Relaxed crystal structures

Ag2In4Se7 (C2), relaxed in r2SCAN+rVV10:
{"group": "C2", "cell": {"a": 13.145, "b": 5.966, "c": 9.407, "beta": 98.66}, "sites": [["Ag", "4c", 0.1375, 0, 0.4169], ["In", "4c", 0.2114, 0.4748, 0.1408], ["In", "4c", 0.9334, 0.4688, 0.2807], ["Se", "4c", 0.8677, 0.7503, 0.0677], ["Se", "4c", 0.0645, 0.2119, 0.184], ["Se", "4c", 0.7854, 0.2286, 0.3542], ["Se", "2b", 0, 0.7206, 0.5]]}

Hg2In2Se5 (C2), relaxed in r2SCAN+rVV10:
{"group": "C2", "cell": {"a": 13.291, "b": 5.861, "c": 9.38, "beta": 135.57}, "sites": [["Hg", "4c", 0.2807, 0.5, 0.3925], ["In", "4c", 0.8993, 0.4516, 0.1947], ["Se", "4c", 0.0839, 0.1902, 0.2583], ["Se", "4c", 0.1757, 0.7503, 0.0751], ["Se", "2b", 0, 0.7143, 0.5]]}

AgInSe2 (Pmc21), relaxed in r2SCAN+rVV10:
{"group": "Pmc2_1", "cell": {"a": 4.168, "b": 7.49, "c": 7.058}, "sites": [["Ag", "2a", 0, 0.323, 0], ["In", "2b", 0.5, 0.8393, -0.0199], ["Se", "2a", 0, 0.3427, 0.3689], ["Se", "2b", 0.5, 0.8391, 0.3492]]}

AgInSe2 (Cmmm), relaxed in r2SCAN+rVV10:
{"group": "Cmmm", "cell": {"a": 10.28, "b": 10.81, "c": 4.209}, "sites": [["In", "4g", 0.1712, 0, 0], ["Se", "4i", 0, 0.179, 0], ["Se", "4h", 0.3198, 0, 0.5], ["Ag", "4j", 0, 0.3201, 0.5]]}

HgIn2Se4 (P-42m), relaxed in r2SCAN+rVV10:
{"group": "P-42m", "cell": {"a": 5.795, "c": 5.961}, "sites": [["Hg", "1a", 0, 0, 0], ["In", "2f", 0.5, 0, 0.5], ["Se", "4n", 0.2773, 0.2773, 0.2325]]}

HgIn2Se4 (I-42m), relaxed in r2SCAN+rVV10:
{"group": "I-42m", "cell": {"a": 5.785, "c": 11.834}, "sites": [["Hg", "2a", 0, 0, 0], ["In", "4d", 0, 0.5, 0.25], ["Se", "8i", 0.2812, 0.2812, 0.1153]]}

In5AsSe6 (C2), relaxed in r2SCAN+rVV10:
{"group": "C2", "cell": {"a": 13.161, "b": 5.794, "c": 9.188, "beta": 97.6}, "sites": [["In", "2a", 0, 0, 0], ["In", "4c", 0.1422, 0.0455, 0.4257], ["In", "4c", 0.9249, 0.5366, 0.2655], ["Se", "4c", 0.841, 0.7947, 0.0628], ["Se", "4c", 0.0849, 0.3066, 0.1988], ["Se", "4c", 0.778, 0.2627, 0.3363], ["As", "2b", 0, 0.7729, 0.5]]}

Ag2In4Se7 (C2), relaxed in r2SCAN:
{"group": "C2", "cell": {"a": 13.449, "b": 5.951, "c": 9.369, "beta": 96.89}, "sites": [["In", "4c", 0.1388, 0, 0.4186], ["In", "4c", 0.2126, 0.4689, 0.1278], ["Ag", "4c", 0.93, 0.5062, 0.2663], ["Se", "4c", 0.8674, 0.7684, 0.0513], ["Se", "4c", 0.0676, 0.2232, 0.1971], ["Se", "4c", 0.786, 0.2341, 0.354], ["Se", "2b", 0, 0.7423, 0.5]]}

HgIn2Se4 (I-42m), relaxed in r2SCAN:
{"group": "I-42m", "cell": {"a": 5.826, "c": 12.007}, "sites": [["Hg", "2a", 0, 0, 0], ["In", "4d", 0, 0.5, 0.25], ["Se", "8i", 0.2776, 0.2776, 0.1174]]}

Cu2In4Se7 (C2), relaxed in r2SCAN+rVV10:
{"group": "C2", "cell": {"a": 12.956, "b": 5.751, "c": 9.12, "beta": 97.99}, "sites": [["Cu", "4c", 0.1405, 0, 0.4229], ["In", "4c", 0.211, 0.4813, 0.1504], ["In", "4c", 0.9322, 0.4802, 0.2888], ["Se", "4c", 0.8696, 0.7619, 0.0649], ["Se", "4c", 0.0672, 0.1991, 0.2035], ["Se", "4c", 0.7805, 0.2418, 0.3759], ["Se", "2b", 0, 0.7707, 0.5]]}
